Relaxed structures from a DFT study of S on O's site in Al2O3 (R-3c)

They can include metastable forms and reference structures, such as a clean host or a free molecule. Learned potentials proposed many of the starting structures, and made any amorphous part.

A periodic cell (Al76O113S), relaxed in HSE06:
190
Lattice="4.7596 10.9917 -4.3321 7.1393 -9.6178 -4.3321 -11.8989 -1.374 -4.3321" pbc="T T T"
Al -0.001 -0.004 -11.07
Al -0.002 -2.749 -10.594
Al -2.381 1.358 -10.582
Al 2.378 1.374 -10.585
O 1.646 -2.863 -9.76
O 4.029 -1.261 -9.751
O -3.095 5.394 -9.763
O -3.103 -5.389 -9.75
O -0.922 -4.124 -9.747
O -3.124 -2.867 -9.731
O -0.73 -1.265 -9.745
O -3.303 -0.004 -9.734
O 1.454 -0.003 -9.75
O 6.216 0 -9.742
O -0.728 1.259 -9.745
O 4.028 1.262 -9.746
O -3.107 2.857 -9.747
O 1.648 2.856 -9.744
O -0.922 4.112 -9.744
Al -4.747 -5.518 -8.911
Al 0.007 -5.5 -8.91
Al -2.375 -1.375 -8.898
Al 2.379 -1.382 -8.92
Al 7.142 -1.372 -8.9
Al -4.76 2.749 -8.906
Al -0.001 2.744 -8.902
Al 4.757 2.746 -8.908
Al -2.36 6.88 -8.911
Al -4.767 -8.252 -8.422
Al -2.353 -4.136 -8.43
Al 2.376 -4.135 -8.44
Al -4.773 -0.006 -8.406
Al 0.009 0.003 -8.427
Al 4.754 0.005 -8.429
Al 9.518 -0.005 -8.413
Al -2.376 4.13 -8.424
Al 2.377 4.118 -8.424
Al -4.757 8.246 -8.423
O -3.841 -9.619 -7.578
O -6.414 -8.38 -7.578
O -1.654 -8.354 -7.573
O -4.023 -6.779 -7.58
O 0.731 -6.763 -7.583
O -6.212 -5.591 -7.616
O -1.443 -5.509 -7.584
O 3.295 -5.517 -7.6
O 0.731 -4.244 -7.588
O 5.471 -4.246 -7.605
S -6.348 -2.743 -7.581
O -1.636 -2.637 -7.579
O 3.095 -2.648 -7.619
O 7.866 -2.637 -7.583
O 0.92 -1.38 -7.588
O 5.68 -1.371 -7.595
O 10.442 -1.376 -7.574
O -6.417 -0.053 -7.564
O -1.622 -0.094 -7.57
O 3.099 -0.107 -7.598
O 7.869 -0.118 -7.578
O -4.028 1.49 -7.579
O 0.729 1.492 -7.586
O 5.483 1.491 -7.587
O 10.248 1.476 -7.572
O 8.062 2.737 -7.576
O -6.212 2.769 -7.581
O -1.455 2.755 -7.582
O 3.299 2.754 -7.587
O -4.026 4.015 -7.589
O 0.729 4.014 -7.579
O 5.487 4.01 -7.582
O -6.41 5.612 -7.586
O -1.649 5.611 -7.579
O 3.109 5.602 -7.573
O -3.834 6.869 -7.583
O 0.941 6.88 -7.556
O -6.41 8.132 -7.583
O -1.653 8.136 -7.566
O -4.035 9.737 -7.572
O -3.954 -4.287 -7.545
O -3.77 -1.345 -7.546
Al 4.745 -2.743 -6.799
Al 2.374 1.38 -6.75
Al -7.144 -6.905 -6.733
Al -2.378 -6.874 -6.736
Al 2.376 -6.879 -6.741
Al 0.006 -2.764 -6.742
Al 9.513 -2.748 -6.741
Al -7.137 1.411 -6.742
Al -2.376 1.391 -6.739
Al 7.136 1.369 -6.736
Al -4.758 5.499 -6.75
Al 0.003 5.5 -6.737
Al 4.756 5.493 -6.734
Al -2.383 9.625 -6.732
Al -4.484 -2.777 -6.618
Al -0.01 -5.508 -6.267
Al 4.756 -5.532 -6.287
Al 2.353 -1.378 -6.284
Al -9.521 2.748 -6.26
Al -4.755 2.75 -6.26
Al 0.002 2.755 -6.257
Al 4.766 2.766 -6.271
Al -2.382 6.87 -6.261
Al 7.139 6.869 -6.263
Al 2.387 -9.624 -6.242
Al -4.751 -5.519 -6.25
Al 7.122 -1.388 -6.25
Al -7.133 -1.287 -6.155
Al -2.31 -1.317 -6.247
Al 2.383 6.874 -6.24
O 3.957 -4.08 -5.469
O 6.198 -2.829 -5.483
O 3.988 -1.516 -5.495
O 6.399 0.141 -5.455
O 4.037 -9.732 -5.401
O 1.653 -8.14 -5.41
O 6.411 -8.138 -5.411
O -0.923 -6.876 -5.417
O 3.834 -6.885 -5.418
O -3.096 -5.616 -5.402
O 1.631 -5.634 -5.422
O 6.406 -5.625 -5.426
O -0.724 -4.017 -5.416
O 1.442 -2.76 -5.43
O -8.08 -2.721 -5.374
O -3.205 -2.718 -5.36
O -10.249 -1.478 -5.41
O -0.701 -1.476 -5.407
O -7.881 0.15 -5.384
O -3.087 0.129 -5.4
O 1.648 0.121 -5.429
O -10.444 1.375 -5.415
O -5.677 1.386 -5.402
O -0.914 1.382 -5.412
O 3.816 1.407 -5.444
O -7.867 2.645 -5.42
O -3.103 2.64 -5.422
O 1.646 2.646 -5.413
O 6.409 2.645 -5.417
O -5.488 4.234 -5.423
O -0.728 4.237 -5.419
O 4.032 4.24 -5.415
O -3.305 5.493 -5.427
O 1.457 5.498 -5.41
O 6.219 5.499 -5.419
O -0.729 6.76 -5.415
O 4.033 6.759 -5.409
O 1.658 8.356 -5.401
O 6.414 8.356 -5.424
O 3.843 9.619 -5.409
O -5.41 -4.033 -5.346
O -5.439 -1.462 -5.334
Al 4.686 0.039 -4.675
Al 4.763 -8.252 -4.566
Al 2.299 -4.16 -4.582
Al -9.536 0.006 -4.557
Al 0.014 0.011 -4.566
Al -2.382 4.123 -4.589
Al 2.38 4.131 -4.572
Al 4.768 8.247 -4.575
Al -2.351 -4.139 -4.541
Al -4.739 0.024 -4.547
Al 4.647 -3 -4.211
Al 2.381 -6.89 -4.091
Al -0.001 -2.736 -4.086
Al -7.139 1.379 -4.081
Al -2.367 1.374 -4.09
Al 2.358 1.397 -4.088
Al -0.004 5.495 -4.092
Al 4.76 5.505 -4.093
Al -4.756 -2.731 -4.03
O 3.1 -5.402 -3.253
O 0.898 -4.137 -3.258
O 3.053 -2.904 -3.281
O 3.261 0.038 -3.264
O -1.648 2.855 -3.253
O 3.108 5.39 -3.251
O -1.633 -2.861 -3.229
O -4.012 -1.255 -3.21
O 0.737 -1.257 -3.248
O -6.215 0.01 -3.232
O -1.449 -0.001 -3.244
O -4.02 1.261 -3.243
O 0.719 1.271 -3.249
O 3.105 2.875 -3.249
O 0.918 4.125 -3.247
Al -2.363 -1.372 -2.389
Al 2.4 -1.363 -2.42
Al 0 2.749 -2.402
Al 0.007 -0.001 -1.921

A periodic cell (Al76O113S, charge +1, net moment 1 μB), relaxed in HSE06:
190
Lattice="4.7596 10.9917 -4.3321 7.1393 -9.6178 -4.3321 -11.8989 -1.374 -4.3321" pbc="T T T"
Al -0.001 -0.009 -11.089
Al 0.014 -2.763 -10.611
Al -2.373 1.379 -10.595
Al 2.369 1.373 -10.583
O -3.113 -5.389 -9.757
O -0.913 -4.142 -9.776
O -3.093 -2.868 -9.77
O 1.656 -2.87 -9.754
O -0.711 -1.273 -9.785
O -3.297 0.002 -9.753
O 1.461 -0.009 -9.752
O -0.722 1.263 -9.756
O -0.925 4.124 -9.758
O 4.03 -1.269 -9.742
O 6.203 0.009 -9.726
O 4.008 1.256 -9.719
O -3.108 2.852 -9.736
O 1.649 2.857 -9.744
O -3.115 5.381 -9.749
Al -2.356 -1.371 -8.985
Al -4.765 -5.494 -8.906
Al 0.012 -5.488 -8.912
Al 2.387 -1.386 -8.908
Al 7.135 -1.372 -8.903
Al 4.745 2.746 -8.883
Al -4.76 2.761 -8.905
Al 0.01 2.754 -8.92
Al -2.397 6.871 -8.907
Al -2.38 -4.167 -8.465
Al -4.763 -8.24 -8.418
Al 2.397 -4.127 -8.431
Al -4.745 -0.023 -8.422
Al 0.036 -0.006 -8.449
Al 4.76 0.005 -8.401
Al 9.519 0.002 -8.427
Al -2.378 4.144 -8.443
Al 2.384 4.115 -8.417
Al -4.767 8.235 -8.43
O -1.562 -2.717 -7.662
O -3.849 -9.623 -7.588
O -6.414 -8.355 -7.582
O -1.691 -8.351 -7.572
O -4.037 -6.759 -7.579
O 0.712 -6.753 -7.567
O -6.222 -5.493 -7.584
O -1.459 -5.507 -7.584
O 3.312 -5.49 -7.572
O 0.755 -4.257 -7.592
O -4.03 -4.247 -7.597
O 5.496 -4.216 -7.583
O -6.422 -2.642 -7.583
O 3.118 -2.639 -7.584
O 7.873 -2.632 -7.588
O -3.812 -1.444 -7.618
O 0.947 -1.383 -7.596
O 5.687 -1.37 -7.576
O 10.446 -1.377 -7.603
O -6.395 -0.124 -7.563
O -1.61 -0.145 -7.637
O 3.114 -0.115 -7.572
O 7.871 -0.109 -7.581
O 0.74 1.491 -7.588
O 5.489 1.489 -7.561
O 10.246 1.487 -7.588
O -6.192 2.73 -7.57
O 3.305 2.75 -7.569
O 8.062 2.749 -7.575
O -1.417 2.796 -7.615
O -4.017 3.988 -7.579
O 0.743 4.019 -7.575
O 5.487 4.012 -7.561
O -6.403 5.6 -7.589
O -1.651 5.613 -7.583
O 3.108 5.608 -7.581
O -3.843 6.861 -7.588
O 0.92 6.864 -7.58
O -6.413 8.125 -7.6
O -1.669 8.131 -7.57
O -4.05 9.724 -7.576
O -3.976 1.436 -7.516
Al 0.096 -2.786 -6.756
Al 9.528 -2.749 -6.762
Al -2.232 1.435 -6.837
Al -7.141 -6.866 -6.746
Al -2.397 -6.866 -6.728
Al 2.362 -6.844 -6.712
Al -4.786 -2.781 -6.746
Al 4.766 -2.741 -6.739
Al -7.141 1.366 -6.732
Al 2.389 1.371 -6.738
Al 7.143 1.374 -6.736
Al -4.756 5.484 -6.745
Al 0 5.502 -6.736
Al 4.757 5.498 -6.735
Al -2.423 9.599 -6.699
Al -2.256 -1.674 -6.414
Al -4.762 -5.504 -6.263
Al -0.013 -5.511 -6.254
Al -7.181 -1.39 -6.265
Al 2.397 -1.366 -6.258
Al 7.144 -1.378 -6.26
Al -9.52 2.748 -6.261
Al 0.052 2.781 -6.256
Al -2.377 6.871 -6.264
Al 2.378 6.873 -6.255
Al 7.134 6.871 -6.261
Al 2.371 -9.596 -6.18
Al 4.762 -5.48 -6.24
Al -4.739 2.733 -6.231
Al 4.768 2.749 -6.239
O -3.307 -2.84 -5.455
O -0.695 -1.522 -5.458
O 4.029 -9.725 -5.41
O 1.636 -8.122 -5.378
O 6.401 -8.133 -5.429
O -0.929 -6.876 -5.406
O 3.835 -6.861 -5.405
O -3.113 -5.625 -5.413
O 1.644 -5.606 -5.409
O 6.414 -5.604 -5.405
O -5.503 -4.026 -5.417
O -0.725 -4.018 -5.423
O 4.032 -4.005 -5.41
O -8.087 -2.759 -5.418
O 1.478 -2.755 -5.424
O 6.219 -2.746 -5.417
O -10.257 -1.489 -5.424
O -5.571 -1.535 -5.378
O 4.036 -1.483 -5.415
S -3.204 -0.056 -5.413
O -7.884 0.11 -5.405
O 1.651 0.114 -5.419
O 6.42 0.11 -5.409
O -10.445 1.372 -5.415
O -5.731 1.382 -5.376
O -0.894 1.411 -5.445
O 3.844 1.373 -5.405
O -7.882 2.645 -5.409
O 1.673 2.641 -5.409
O 6.427 2.634 -5.389
O -3.083 2.673 -5.387
O -5.475 4.223 -5.416
O -0.716 4.246 -5.414
O 4.041 4.235 -5.404
O -3.299 5.505 -5.421
O 1.464 5.5 -5.412
O 6.218 5.499 -5.41
O -0.727 6.763 -5.418
O 4.029 6.759 -5.424
O 1.645 8.362 -5.421
O 6.397 8.355 -5.43
O 3.825 9.628 -5.441
Al 4.759 -8.236 -4.568
Al -2.378 -4.157 -4.564
Al 2.382 -4.126 -4.569
Al -9.538 -0.013 -4.57
Al -0.012 0.009 -4.604
Al 4.765 -0.001 -4.573
Al 2.392 4.128 -4.568
Al -2.363 4.175 -4.572
Al 4.752 8.245 -4.59
Al -5.084 -0.043 -4.42
Al 2.373 -6.87 -4.073
Al -4.781 -2.785 -4.088
Al -0.007 -2.755 -4.1
Al 4.752 -2.75 -4.095
Al -7.226 1.431 -4.075
Al 2.377 1.374 -4.09
Al 0.014 5.504 -4.09
Al 4.77 5.489 -4.088
Al -2.397 1.527 -3.991
O 0.917 -4.121 -3.253
O 3.1 -2.86 -3.253
O -1.67 -2.849 -3.268
O 0.7 -1.252 -3.266
O -1.521 0.021 -3.309
O 0.71 1.262 -3.256
O 3.117 5.379 -3.254
O 3.105 -5.383 -3.244
O -4.104 -1.274 -3.216
O -6.332 0.036 -3.17
O 3.293 -0.003 -3.249
O -4.078 1.279 -3.192
O -1.624 2.917 -3.217
O 3.112 2.855 -3.241
O 0.931 4.125 -3.248
Al -2.407 -1.374 -2.408
Al 2.359 -1.381 -2.416
Al 0.022 2.759 -2.389
Al 0.003 0.005 -1.93

A periodic cell (Al76O113S, charge +2), relaxed in HSE06:
190
Lattice="4.7596 10.9917 -4.3321 7.1393 -9.6178 -4.3321 -11.8989 -1.374 -4.3321" pbc="T T T"
Al 0.003 -0.014 -11.099
Al 0.023 -2.768 -10.614
Al -2.368 1.369 -10.59
Al 2.376 1.374 -10.583
O -3.111 -5.393 -9.755
O -0.911 -4.138 -9.773
O -3.087 -2.881 -9.788
O 1.663 -2.87 -9.754
O -0.701 -1.277 -9.792
O 1.472 -0.013 -9.754
O -0.932 4.116 -9.76
O 4.037 -1.272 -9.741
O -3.295 -0.002 -9.714
O 6.211 0.011 -9.728
O -0.716 1.259 -9.75
O 4.011 1.255 -9.707
O -3.124 2.812 -9.688
O 1.658 2.86 -9.741
O -3.123 5.364 -9.74
Al -2.338 -1.404 -8.996
Al -4.816 2.853 -8.996
Al -4.763 -5.5 -8.907
Al -0.001 -5.48 -8.895
Al 2.4 -1.392 -8.908
Al 7.137 -1.374 -8.909
Al 4.744 2.749 -8.876
Al 0.026 2.755 -8.929
Al -2.393 6.866 -8.906
Al -2.385 -4.169 -8.462
Al -4.768 -0.143 -8.46
Al 0.071 -0.018 -8.47
Al -4.762 -8.244 -8.415
Al 2.395 -4.121 -8.416
Al 4.765 0.006 -8.396
Al 9.522 -0.001 -8.438
Al -2.371 4.138 -8.442
Al 2.395 4.124 -8.415
Al -4.762 8.233 -8.43
O -1.569 -2.709 -7.66
O -3.814 -1.518 -7.675
O -3.847 -9.625 -7.585
O -6.419 -8.358 -7.57
O -1.692 -8.35 -7.567
O -4.039 -6.765 -7.574
O 0.71 -6.745 -7.557
O -6.223 -5.494 -7.582
O -1.46 -5.504 -7.58
O 3.308 -5.485 -7.561
O -4.028 -4.26 -7.592
O 0.75 -4.25 -7.584
O 5.501 -4.219 -7.582
O -6.425 -2.648 -7.585
O 3.123 -2.64 -7.584
O 7.88 -2.633 -7.594
O 0.955 -1.385 -7.596
O 5.692 -1.373 -7.579
O 10.454 -1.38 -7.611
O -1.563 -0.162 -7.638
O -6.378 -0.137 -7.556
O 3.121 -0.116 -7.569
O 7.879 -0.109 -7.58
O 0.743 1.495 -7.584
O 10.241 1.483 -7.582
O -6.118 2.69 -7.568
O 8.062 2.749 -7.56
O -1.394 2.813 -7.623
O 3.313 2.755 -7.558
O -4.008 3.897 -7.567
O 0.756 4.031 -7.572
O -6.389 5.586 -7.585
O -1.65 5.606 -7.584
O 3.109 5.617 -7.579
O -3.841 6.845 -7.591
O 0.92 6.877 -7.585
O -6.409 8.119 -7.605
O -1.667 8.129 -7.568
O -4.047 9.721 -7.574
O 5.498 1.496 -7.546
O 5.497 4.014 -7.535
O -3.835 1.022 -7.062
Al -7.135 -6.861 -6.753
Al -4.791 -2.803 -6.751
Al 0.084 -2.777 -6.757
Al 9.533 -2.749 -6.761
Al -1.988 1.407 -6.829
Al 7.154 1.367 -6.75
Al -2.397 -6.864 -6.725
Al 2.358 -6.839 -6.706
Al 4.768 -2.744 -6.74
Al -7.132 1.356 -6.722
Al 2.401 1.367 -6.734
Al -4.748 5.483 -6.734
Al 0.004 5.518 -6.737
Al 4.749 5.516 -6.743
Al -2.425 9.595 -6.694
Al -2.274 -1.648 -6.415
Al -4.76 -5.511 -6.263
Al -7.182 -1.398 -6.256
Al 2.395 -1.365 -6.259
Al 7.146 -1.394 -6.272
Al -9.519 2.743 -6.251
Al -2.374 6.868 -6.262
Al 2.377 6.885 -6.255
Al 7.138 6.901 -6.282
Al 2.368 -9.585 -6.166
Al -0.014 -5.502 -6.246
Al 4.759 -5.486 -6.234
Al 4.774 2.749 -6.227
Al 0.113 2.828 -6.24
Al -4.747 2.772 -6.146
S -3.407 0.094 -5.696
O -0.727 -1.497 -5.455
O 4.028 -9.719 -5.415
O 1.635 -8.115 -5.366
O 6.399 -8.134 -5.423
O -0.925 -6.87 -5.396
O 3.831 -6.863 -5.398
O -3.113 -5.617 -5.411
O 1.641 -5.603 -5.399
O 6.411 -5.609 -5.402
O -5.499 -4.03 -5.418
O -0.733 -4.005 -5.424
O 4.03 -4.007 -5.407
O -8.087 -2.767 -5.416
O -3.31 -2.793 -5.446
O 6.22 -2.751 -5.418
O 1.464 -2.743 -5.423
O -10.255 -1.488 -5.425
O -5.583 -1.534 -5.37
O 4.032 -1.491 -5.416
O -7.88 0.11 -5.403
O 1.657 0.119 -5.415
O 6.404 0.097 -5.428
O -10.445 1.369 -5.412
O -0.848 1.426 -5.436
O 3.856 1.372 -5.398
O 1.701 2.649 -5.399
O -7.877 2.651 -5.409
O -3.076 2.692 -5.359
O -5.483 4.241 -5.399
O 4.064 4.239 -5.383
O -0.704 4.251 -5.411
O -3.297 5.495 -5.426
O 1.473 5.504 -5.411
O 6.198 5.55 -5.425
O -0.724 6.762 -5.421
O 4.024 6.766 -5.421
O 1.639 8.375 -5.434
O 6.395 8.361 -5.434
O 3.822 9.637 -5.448
O -5.745 1.398 -5.346
O 6.466 2.633 -5.329
Al 4.759 -8.236 -4.566
Al -2.383 -4.141 -4.565
Al 2.374 -4.118 -4.578
Al -9.537 -0.014 -4.569
Al -0.004 0.006 -4.586
Al 4.743 -0.019 -4.572
Al 2.405 4.137 -4.556
Al -2.351 4.178 -4.555
Al 4.751 8.255 -4.598
Al -5.097 -0.046 -4.382
Al 2.374 -6.866 -4.07
Al -4.784 -2.774 -4.095
Al 4.753 -2.757 -4.099
Al -0.015 -2.748 -4.102
Al -7.231 1.439 -4.064
Al 2.382 1.379 -4.081
Al 0.021 5.503 -4.089
Al 4.758 5.503 -4.08
Al -2.426 1.513 -4.001
O 0.915 -4.112 -3.261
O 3.098 -2.856 -3.254
O -1.671 -2.843 -3.268
O -4.085 -1.239 -3.275
O 0.694 -1.246 -3.266
O -1.541 0.028 -3.345
O 0.713 1.264 -3.25
O 3.105 -5.385 -3.23
O 3.296 -0.002 -3.246
O -4.09 1.276 -3.198
O -1.63 2.904 -3.216
O 3.127 2.857 -3.235
O 0.938 4.124 -3.246
O 3.128 5.377 -3.246
O -6.343 0.041 -3.149
Al -2.406 -1.357 -2.429
Al 2.354 -1.373 -2.415
Al 0.017 2.76 -2.388
Al 0.002 0.013 -1.927

A periodic cell (Al76O113S, charge +3, net moment 1 μB), relaxed in HSE06:
190
Lattice="4.7596 10.9917 -4.3321 7.1393 -9.6178 -4.3321 -11.8989 -1.374 -4.3321" pbc="T T T"
Al -0.029 -0.054 -11.066
Al 0.002 -2.751 -10.591
Al 2.404 1.333 -10.559
Al -2.459 1.367 -10.564
O 4.03 -1.269 -9.754
O 6.207 -0.011 -9.751
O -0.721 1.329 -9.817
O 1.609 2.848 -9.79
O -0.863 4.066 -9.838
O -3.095 -5.375 -9.743
O -0.921 -4.111 -9.741
O -3.107 -2.851 -9.738
O 1.652 -2.86 -9.749
O -0.734 -1.246 -9.734
O -3.326 0.002 -9.73
O 1.448 -0.01 -9.723
O 4.03 1.259 -9.737
O -3.135 2.875 -9.708
O -3.091 5.384 -9.749
Al -0.009 -5.502 -8.906
Al -2.395 -1.359 -8.9
Al 2.389 -1.387 -8.905
Al 7.143 -1.359 -8.907
Al -4.797 2.744 -8.905
Al 0.006 2.741 -8.88
Al 4.765 2.736 -8.898
Al -2.381 6.884 -8.903
Al -4.659 -5.38 -8.801
Al -2.329 -4.079 -8.412
Al 2.345 -4.111 -8.437
Al -4.788 -0.002 -8.429
Al 0.017 -0.033 -8.417
Al 4.766 -0.019 -8.429
Al 9.511 0.003 -8.424
Al -2.431 4.116 -8.408
Al 2.4 4.16 -8.396
Al -4.761 8.24 -8.425
O -1.675 -8.355 -7.581
O 0.697 -6.765 -7.584
O -6.173 -5.546 -7.627
O -1.438 -5.465 -7.566
O 3.247 -5.523 -7.628
O 5.494 -4.284 -7.552
O 0.727 -4.229 -7.575
O -6.401 -2.65 -7.583
O 3.119 -2.661 -7.582
O -1.638 -2.6 -7.576
O 7.875 -2.619 -7.577
O 0.937 -1.385 -7.575
O 5.686 -1.398 -7.585
O 10.443 -1.356 -7.573
O -3.831 -1.349 -7.575
O -6.435 -0.118 -7.584
O -1.633 -0.064 -7.572
O 3.123 -0.139 -7.588
O 7.854 -0.111 -7.579
O -4.074 1.487 -7.595
O 0.734 1.486 -7.592
O 5.461 1.48 -7.581
O -1.464 2.74 -7.596
O 3.255 2.746 -7.563
O 8.026 2.741 -7.58
O -6.243 2.755 -7.586
O -4.056 4.014 -7.575
O 0.716 4.016 -7.59
O 5.469 4.003 -7.584
O -6.416 5.621 -7.58
O -1.63 5.565 -7.576
O 3.117 5.624 -7.558
O -3.828 6.86 -7.589
O 0.928 6.898 -7.582
O -6.409 8.131 -7.58
O -1.647 8.115 -7.578
O -4.042 9.725 -7.571
O -3.831 -9.643 -7.524
O -6.538 -8.351 -7.494
O -3.992 -4.185 -7.549
O 10.213 1.481 -7.543
O -3.923 -6.642 -7.436
Al -4.799 -8.18 -7.345
Al 2.401 1.316 -6.759
Al -2.455 1.38 -6.773
Al 0.031 5.545 -6.762
Al 2.321 -6.903 -6.745
Al -7.212 -6.826 -6.718
Al -2.276 -6.837 -6.697
Al 4.768 -2.764 -6.736
Al -4.759 -2.706 -6.731
Al 0.01 -2.743 -6.73
Al 9.525 -2.711 -6.733
Al -7.16 1.376 -6.746
Al 7.109 1.365 -6.746
Al -4.775 5.501 -6.747
Al 4.763 5.502 -6.736
Al -2.379 9.606 -6.745
Al 4.62 -5.527 -6.407
Al -0.004 2.743 -6.412
Al 2.37 -9.634 -6.258
Al 0.019 -5.468 -6.251
Al -7.156 -1.368 -6.255
Al -2.371 -1.371 -6.255
Al 2.396 -1.403 -6.261
Al 7.141 -1.369 -6.26
Al -4.81 2.75 -6.27
Al -9.503 2.799 -6.328
Al 4.75 2.752 -6.259
Al -2.391 6.869 -6.264
Al 2.396 6.895 -6.253
Al 7.116 6.88 -6.254
Al -4.695 -5.437 -6.182
O -10.455 1.448 -5.468
O -3.137 2.612 -5.468
O 4.008 -9.741 -5.414
O 6.321 -8.282 -5.394
O 1.651 -8.135 -5.418
O -0.915 -6.871 -5.398
O 3.871 -6.864 -5.425
O 1.662 -5.617 -5.42
O 4.063 -4.065 -5.428
O -5.489 -4.007 -5.406
O -0.717 -3.997 -5.406
O 1.473 -2.756 -5.408
O 6.245 -2.78 -5.411
O -8.066 -2.744 -5.412
O -3.302 -2.728 -5.409
O -10.256 -1.461 -5.417
O -5.502 -1.482 -5.418
O -0.717 -1.482 -5.428
O 4.047 -1.517 -5.417
O -7.92 0.123 -5.423
O -3.099 0.128 -5.427
O 1.67 0.108 -5.443
O 6.397 0.105 -5.418
O -5.712 1.369 -5.422
O 3.808 1.38 -5.418
O -7.896 2.642 -5.426
O 6.388 2.631 -5.419
O -5.506 4.238 -5.419
O 4.025 4.24 -5.426
O -3.305 5.492 -5.428
O 1.441 5.513 -5.447
O 6.208 5.502 -5.414
O -0.74 6.723 -5.409
O 4.033 6.766 -5.407
O 1.645 8.357 -5.413
O 6.412 8.367 -5.415
O 3.831 9.621 -5.424
S 7.013 -6.407 -5.267
O -3.07 -5.583 -5.344
O -0.829 1.47 -5.308
O 1.519 2.675 -5.317
O -0.708 4.104 -5.319
Al 4.736 -8.274 -4.555
Al -2.36 -4.083 -4.553
Al 2.39 -4.13 -4.569
Al 0.036 -0.059 -4.578
Al -4.792 -0.002 -4.577
Al 4.764 -0.024 -4.573
Al -2.461 4.097 -4.645
Al 2.407 4.183 -4.604
Al 4.751 8.261 -4.579
Al -9.55 -0.011 -4.536
Al 2.363 -6.872 -4.087
Al 0.013 -2.757 -4.081
Al 4.777 -2.763 -4.094
Al -4.755 -2.731 -4.087
Al -2.451 1.311 -4.09
Al 2.438 1.343 -4.084
Al -7.166 1.365 -4.102
Al 4.765 5.522 -4.092
Al -0.007 5.569 -4.086
Al -0.019 2.745 -3.891
O 0.742 -1.263 -3.255
O -4.035 -1.249 -3.255
O -6.238 -0.008 -3.256
O -1.456 -0.014 -3.288
O 3.31 -0.023 -3.255
O 0.758 1.246 -3.302
O -4.066 1.256 -3.257
O -1.731 2.845 -3.334
O 3.094 2.878 -3.271
O 0.918 4.173 -3.315
O 3.099 5.412 -3.264
O 3.085 -5.384 -3.246
O 0.927 -4.121 -3.244
O 3.129 -2.877 -3.248
O -1.642 -2.849 -3.247
Al -2.376 -1.364 -2.403
Al 2.385 -1.384 -2.404
Al -0.001 0.024 -1.947
